Relaxed structures: amorphous Si35Mg29Ta24Al12 oxynitride with 40% N

A learned potential made each cell by melting and quenching, and set its density. DFT then relaxed only the atoms.

A cell of the glass (Al4Mg10N20O30Si12Ta8), relaxed in r2SCAN:
84
Lattice="10.2095 0 0 0 10.2095 0 0 0 10.2095" pbc="T T T"
O 8.106 5.439 0.034
Ta 5.972 1.437 0.126
O 1.508 0.046 0.196
Al 6.303 5.705 0.214
O 7.066 9.877 0.348
N 2.432 4.354 0.417
Si 0.061 0.829 0.527
N 0.184 2.539 0.628
O 0.475 6.056 0.564
Si 2.144 6.037 0.734
Mg 3.15 0.745 0.908
O 4.869 10.133 1.337
Si 1.4 3.352 1.418
Ta 5.89 8.446 1.589
N 9.541 0.056 1.85
Si 9.203 8.615 1.75
O 6.415 2.117 1.885
N 5.675 5.478 1.891
O 2.459 2.184 2.141
N 7.707 7.939 2.266
N 2.608 6.321 2.352
O 0.173 7.859 2.621
Mg 6.669 3.947 2.805
N 1.079 4.027 3.036
N 4.9 7.971 3.225
Ta 4.51 6.025 3.254
Al 6.848 1.465 3.465
O 9.164 5.684 3.526
Ta 0.908 6.335 3.475
Si 2.001 2.72 3.663
Mg 9.452 0.723 3.819
O 8.076 2.697 3.806
Al 7.879 6.888 3.756
O 7.479 10.131 3.837
O 5.052 3.95 3.869
O 1.033 1.507 4.303
Mg 9.521 3.897 4.283
O 5.338 1.444 4.36
O 6.41 6.028 4.499
Mg 4.787 9.723 4.535
O 3.227 5.369 4.822
N 3.051 2.591 4.98
Si 4.755 2.858 5.029
N 1.194 7.053 5.209
O 2.972 10.007 5.304
Al 7.736 9.402 5.426
N 8.057 7.592 5.518
Si 2.195 1.214 5.59
N 9.23 0.128 5.882
N 0.324 4.503 6.002
Si 6.942 6.372 6.043
O 6.1 9.654 6.08
Ta 2.084 5.341 6.257
Mg 2.343 8.467 6.351
O 5.39 3.108 6.466
O 7.801 5.048 6.508
Mg 9.832 7.523 6.573
N 1.552 1.345 7.102
O 5.784 6.688 7.133
Si 9.316 4.725 7.194
O 2.914 6.803 7.304
Ta 10.207 0.424 7.446
Mg 6.889 2.87 7.639
O 2.757 4.112 7.647
O 0.787 8.838 7.619
Si 5.991 9.719 7.694
O 8.89 3.32 7.914
N 9.731 6.096 8.149
N 4.501 9.038 8.116
O 7.43 8.941 8.161
O 6.264 0.986 8.31
Ta 4.495 7.252 8.521
Ta 3.657 3.755 9.24
N 9.307 0.514 9.27
O 5.065 4.997 9.264
Mg 1.266 8.521 9.522
Si 8.244 9.407 9.501
O 6.915 2.95 9.732
Si 9.378 6.413 9.77
N 4.178 2.042 9.873
Mg 8.821 3.372 9.86
O 2.73 7.127 9.869
N 5.663 7.425 10.146
N 9.253 8.127 10.185

A cell of the glass (Al4Mg10N20O30Si12Ta8), relaxed in r2SCAN:
84
Lattice="10.2095 0 0 0 10.2095 0 0 0 10.2095" pbc="T T T"
N 7.072 0.779 0.279
Si 1.807 3.802 0.345
O 9.736 7.903 0.297
O 1.67 9.98 0.317
O 3.635 7.099 0.394
Al 9.836 6.126 0.501
Mg 3.26 8.944 0.561
N 8.262 3.176 1.027
N 1.152 5.228 1.058
N 9.353 0.579 1.191
Ta 0.905 1.239 1.174
O 5.637 5.168 1.228
Si 7.98 1.587 1.446
Mg 4.334 1.924 1.448
N 4.813 9.944 1.406
N 2.414 2.688 1.527
O 7.707 8.699 1.815
Mg 7.47 4.742 1.928
O 8.842 6.11 1.996
Si 1.645 5.551 2.673
O 3.212 5.562 2.815
Ta 8.97 7.836 2.864
O 4.868 2.957 3.001
O 7.656 1.362 3.088
Ta 4.688 9.204 3.128
O 0.805 1.596 3.153
Mg 4.99 5.106 3.178
O 0.894 7.003 3.166
N 2.842 9.324 3.241
Al 2.072 2.838 3.333
O 1.161 4.337 3.72
O 10.093 9.288 3.695
O 6.852 4.751 3.793
O 4.911 7.413 4.05
N 5.277 0.457 4.315
Mg 9.592 1.262 4.417
Si 4.747 2.167 4.404
O 8.075 7.555 4.374
Ta 1.566 8.487 4.354
Si 6.906 1.015 4.521
N 3.109 2.371 4.829
O 8.826 3.219 4.926
Si 7.345 3.869 5.035
N 6.288 2.483 5.259
O 8.054 0.292 5.395
Mg 0.299 4.033 5.445
N 2.539 7.177 5.545
Si 4.269 7.115 5.565
O 4.716 5.546 5.932
O 2.571 10.104 5.944
O 0.375 8.336 6.043
Mg 8.619 8.626 5.952
Si 2.327 1.552 6.116
O 0.716 1.938 6.144
N 7.201 4.635 6.604
N 0.175 5.676 6.627
Si 1.227 7.052 6.731
N 4.963 8.227 6.681
Si 5.615 4.985 7.189
Ta 4.195 9.955 7.25
Mg 6.82 2.311 7.442
Ta 8.682 5.687 7.538
N 8.015 7.418 7.488
O 5.767 0.642 7.607
N 3.069 1.705 7.618
O 5.131 3.495 7.744
Al 6.268 7.706 7.998
Mg 10.151 1.552 8.082
O 1.652 7.459 8.209
O 8.537 2.642 8.394
N 5.552 6.044 8.514
Si 3.899 2.763 8.641
O 9.468 9.976 8.709
O 3.98 9.531 9.027
Mg 0.725 8.755 9.207
N 9.045 5.121 9.397
O 6.543 8.832 9.352
N 3.173 4.115 9.483
Al 5.488 0.145 9.843
O 4.681 1.867 9.76
Si 9.064 3.431 9.765
N 0.53 2.735 9.901
Ta 4.451 5.611 10.068
Ta 8.265 9.457 10.182

A cell of the glass (Al4Mg9N20O29Si12Ta8), relaxed in r2SCAN:
82
Lattice="10.1417 0 0 0 10.1417 0 0 0 10.1417" pbc="T T T"
Si 4.554 0.949 0.438
Mg 7.445 7.832 0.441
O 0.728 9.843 0.585
O 0.444 2.023 0.715
Mg 0.957 7.896 0.679
Al 9.212 0.635 0.824
N 3.098 1.6 1.009
Si 1.612 0.924 1.283
O 3.663 7.841 1.346
Mg 2.664 3.657 1.392
N 4.596 4.674 1.453
O 6.204 6.765 1.606
Ta 5.9 3.229 1.822
N 8.133 9.255 1.849
N 5.51 0.555 1.912
O 7.411 4.351 1.868
N 8.153 1.759 2.005
N 0.4 4.29 2.031
Al 8.92 3.422 2.342
Si 7.193 0.458 2.438
Ta 4.602 6.47 2.465
N 0.237 7.765 2.527
O 1.358 0.621 2.888
Si 8.881 8.244 3.078
O 2.378 6.183 3.246
Si 5.019 10.004 3.45
N 2.518 3.448 3.633
O 4.844 8.41 3.588
N 5.628 3.139 3.704
Ta 0.965 4.576 3.75
Si 1.299 7.355 3.735
O 7.995 6.955 3.774
O 6.594 0.211 4.023
Mg 7.105 5.094 3.964
O 8.976 3.868 4.075
Si 2.167 0.091 4.197
N 3.771 0.685 4.249
O 5.187 5.919 4.158
O 2.159 8.616 4.306
Ta 3.95 2.686 4.588
O 8.918 8.968 4.583
N 0.409 6.478 4.914
Mg 4.92 7.474 5.321
O 1.417 0.646 5.527
Ta 8.348 7.346 5.748
Mg 7.544 10.072 5.793
Mg 8.946 3.222 5.938
O 0.586 4.117 6.034
O 7.411 5.521 5.968
O 6.62 8.12 6.098
O 8.934 1.28 6.164
N 3.709 3.146 6.406
Si 0.755 5.694 6.378
O 3.919 8.18 6.844
Ta 0.241 0.321 6.939
N 2.259 6.013 7.109
N 8.878 8.908 7.135
O 6.313 0.54 7.336
N 9.573 6.323 7.324
O 7.437 3.249 7.493
Al 6.701 4.881 7.469
Si 2.604 7.649 7.618
N 1.215 8.654 7.645
Ta 3.33 4.389 7.753
Mg 5.434 8.999 7.808
N 5.016 5.052 8.115
Si 9.874 7.921 8.075
O 0.669 1.645 8.156
Ta 6.923 1.75 8.581
Si 9.117 5.723 8.943
O 7.488 5.578 8.96
O 9.776 4.291 9.186
O 2.941 7.477 9.232
Al 0.76 2.96 9.335
O 2.35 3.747 9.339
O 8.338 0.867 9.417
O 5.64 7.661 9.456
N 4.37 9.848 9.493
N 9.47 7.277 9.654
Mg 5.675 5.682 9.943
N 5.694 2.199 10.002
Si 4.179 8.284 10.001

A cell of the glass (Al4Mg9N18O28Si10Ta8), relaxed in r2SCAN:
77
Lattice="9.9068 0 0 0 9.9068 0 0 0 9.9068" pbc="T T T"
Mg 4.556 7.702 0.185
O 5.073 9.66 0.209
N 9.557 4.507 0.278
Si 0.085 6.161 0.324
O 8.599 7.062 0.437
Al 5.862 2.928 0.597
O 0.763 8.949 0.599
O 6.123 7.061 1.248
N 9.83 1.646 1.342
N 7.784 9.905 1.301
N 2.723 0.81 1.361
O 0.945 6.509 1.753
Al 9.596 3.547 1.857
Ta 7.591 8.131 1.937
O 3.581 7.95 1.99
Ta 1.754 8.515 2.051
Si 1.37 1.486 2.226
O 5.342 2.172 2.164
Si 8.464 1.209 2.328
Mg 4.609 0.195 2.355
O 7.917 2.809 2.424
N 1.29 3.114 2.854
O 8.929 4.918 2.929
O 5.763 4.634 2.979
Mg 4.719 6.417 3.128
O 6.153 8.985 3.192
N 1.304 0.109 3.314
N 8.874 7.731 3.315
Al 0.073 6.248 3.395
Si 5.206 3.137 3.494
Al 7.474 4.187 3.615
N 8.628 0.736 3.998
O 3.726 3.076 4.043
O 1.484 7.638 4.041
O 3.166 5.615 4.306
O 4.204 0.01 4.492
Ta 1.988 3.797 4.484
Ta 9.72 9.183 4.545
N 6.351 2.842 4.697
Si 5.494 8.951 4.693
N 5.211 7.316 5.01
N 0.745 5.456 5.073
Mg 2.402 0.543 5.222
Si 2.093 6.541 5.158
O 7.534 4.973 5.278
Mg 7.494 1.4 5.588
N 1.666 2.457 5.757
O 6.493 9.564 5.915
O 0.824 9.543 6.024
Si 6.576 3.87 6.061
O 8.523 7.908 6.144
Mg 8.93 5.953 6.279
N 2.771 7.03 6.65
Ta 4.856 6.626 6.716
N 5.236 4.648 6.841
O 7.406 2.85 7.024
Si 7.356 8.582 7.059
Si 1.581 2.418 7.448
N 6.205 7.519 7.797
O 2.401 1.074 7.973
O 2.506 3.703 7.951
O 8.27 5.191 7.967
O 7.959 9.663 8.12
N 0.061 2.313 8.186
Si 2.484 7.098 8.363
Ta 4.253 4.223 8.522
Ta 8.601 3.466 8.737
N 3.792 6.073 8.9
O 1.02 6.619 8.938
O 3.009 8.537 8.964
N 4.46 2.365 9.395
Mg 7.027 6.159 9.37
Mg 6.776 0.424 9.487
Mg 9.637 0.433 9.476
Ta 3.48 0.687 9.516
O 7.345 2.312 9.715
O 5.869 4.529 9.766

A cell of the glass (Al4Mg10N20O30Si12Ta8), relaxed in r2SCAN:
84
Lattice="10.2095 0 0 0 10.2095 0 0 0 10.2095" pbc="T T T"
N 9.926 1.06 0.179
O 6.553 7.329 0.158
Ta 8.448 2.269 0.616
N 8.13 4.306 0.618
N 3.743 7.008 0.636
N 1.77 9.369 0.578
Si 0.086 9.649 0.602
N 5.083 4.423 0.687
O 3.583 1.846 1.004
Ta 7.929 8.039 1.188
O 0.379 5.869 1.473
Al 3.192 0.138 1.554
N 7.261 1.675 1.963
O 9.763 8.89 2.007
O 9.839 3.004 2.071
Ta 9.224 4.825 2.205
O 8.175 6.577 2.181
Si 3.797 7.18 2.412
O 7.066 9.083 2.465
Mg 5.764 4.286 2.67
O 3.758 8.891 2.827
Mg 0.58 7.21 2.96
O 2.505 1.058 3.096
O 2.421 6.611 3.104
N 4.978 6.233 3.251
Ta 7.599 0.486 3.364
Mg 0.666 1.947 3.357
O 7.619 4.161 3.518
O 4.328 3.226 3.563
Mg 3.115 4.912 4.052
N 9.81 5.57 4.056
N 9.277 0.849 4.221
Si 3.278 2.135 4.156
N 1.982 3.161 4.675
Al 3.68 9.263 4.672
O 6.436 0.643 4.785
Si 5.251 6.485 4.921
Ta 8.556 4.717 5.082
N 3.93 1.016 5.342
O 2.078 8.773 5.291
N 4.925 8.102 5.468
N 6.683 5.747 5.639
O 4.128 5.465 5.721
Si 9.519 1.351 5.813
N 9.672 3.101 5.811
Si 5.537 1.105 6.088
Si 1.147 3.573 6.113
O 0.651 0.522 6.335
O 1.3 5.173 6.583
Si 1.285 9.235 6.612
O 8.934 5.995 6.676
N 6.326 2.486 6.784
Mg 5.518 4.36 6.953
O 8.486 0.853 7.072
Si 7.374 6.42 7.082
O 0.09 8.222 7.074
Si 5.493 8.477 7.062
Mg 2.938 1.222 7.242
Mg 3.113 6.071 7.293
N 7.107 8.035 7.334
N 5.348 10.153 7.345
O 1.654 2.704 7.413
Al 0.299 6.397 7.551
O 2.336 9.575 7.837
Si 7.552 2.032 7.882
Mg 8.651 9.133 7.92
O 4.485 7.57 8.142
N 6.936 5.387 8.424
O 4.166 4.866 8.507
O 1.807 6.867 8.56
O 4.176 2.023 8.66
N 8.675 3.058 8.671
Mg 0.565 2.578 9.043
O 9.748 5.567 8.998
Al 5.281 0.631 9.057
Si 8.337 4.685 9.168
O 6.959 1.285 9.287
Ta 3.082 8.544 9.579
Ta 5.204 5.966 9.809
O 9.146 8.76 9.873
O 1.915 3.804 10.004
Ta 3.714 3.258 10.055
Mg 1.338 5.69 10.063
N 4.359 9.756 10.192

A cell of the glass (Al4Mg10N20O30Si12Ta8), relaxed in r2SCAN:
84
Lattice="10.2095 0 0 0 10.2095 0 0 0 10.2095" pbc="T T T"
Mg 2.557 2.291 0.34
O 5.861 5.912 0.544
Al 5.542 4.199 0.821
Ta 0.559 5.002 0.794
O 4.235 8.085 0.887
O 9.802 0.172 0.966
O 8.097 8.088 0.991
O 2.506 5.704 1.056
O 6.45 10.168 1.201
O 8.573 2.75 1.33
N 0.864 3.229 1.265
O 2.079 0.898 1.689
Ta 0.055 1.641 2.093
Ta 8.123 9.618 2.249
O 0.134 6.241 2.26
Mg 3.168 7.044 2.304
O 5.901 3.693 2.447
Mg 5.088 9.13 2.412
Mg 7.654 2.969 3.05
O 7.819 6.447 3.086
Si 2.629 1.026 3.21
O 9.528 8.555 3.167
N 8.68 1.063 3.282
N 5.013 6.992 3.298
Si 9.347 6.959 3.292
O 3.596 2.343 3.393
N 6.858 8.97 3.616
N 3.521 9.888 3.721
Si 6.6 7.271 3.831
N 1.191 1.655 3.944
Al 4.981 3.287 3.869
N 1.169 4.647 4.287
N 2.544 7.193 4.332
O 6.272 2.284 4.661
O 8.137 3.957 4.822
Ta 2.172 3.341 4.893
O 9.603 6.598 4.924
Mg 6.965 0.327 4.954
Mg 9.915 0.684 5.017
N 4.047 4.422 4.955
Ta 4.308 6.331 4.98
Al 1.192 6.223 5.163
Ta 2.773 9.004 5.251
N 6.533 6.627 5.424
O 1.037 9.466 5.504
Si 7.341 2.875 5.828
Ta 8.147 5.545 6.161
N 8.266 1.532 6.286
O 5.964 9.776 6.439
N 4.027 7.701 6.516
N 1.697 3.287 6.79
N 3.274 0.22 6.875
O 6.94 4.063 6.909
N 1.817 6.161 6.922
O 9.728 4.92 7.066
Mg 6.114 7.85 7.101
Si 4.946 0.571 7.156
O 5.355 2.08 7.19
Mg 1.541 1.444 7.448
Si 1.093 4.712 7.532
Si 2.986 7.087 7.728
O 7.714 6.476 7.753
O 10.088 0.498 7.894
Si 8.65 1.26 7.948
Mg 5.467 3.568 8.338
Si 3.132 9.915 8.517
O 2.414 8.462 8.6
O 7.572 0.394 8.776
O 8.934 2.639 8.831
O 4.752 0.031 8.858
N 3.919 6.296 8.95
N 1.48 4.772 9.203
O 9.665 7.828 9.159
N 6.286 8.001 9.211
O 2.163 0.751 9.27
Mg 0.304 9.577 9.46
Ta 8.171 6.964 9.665
Al 6.377 9.77 9.693
Si 3.065 5.061 9.814
O 6.709 3.501 9.88
Si 5.061 7.14 10.034
Si 8.321 3.483 10.08
N 4.031 3.691 10.058
N 8.927 5.109 10.19
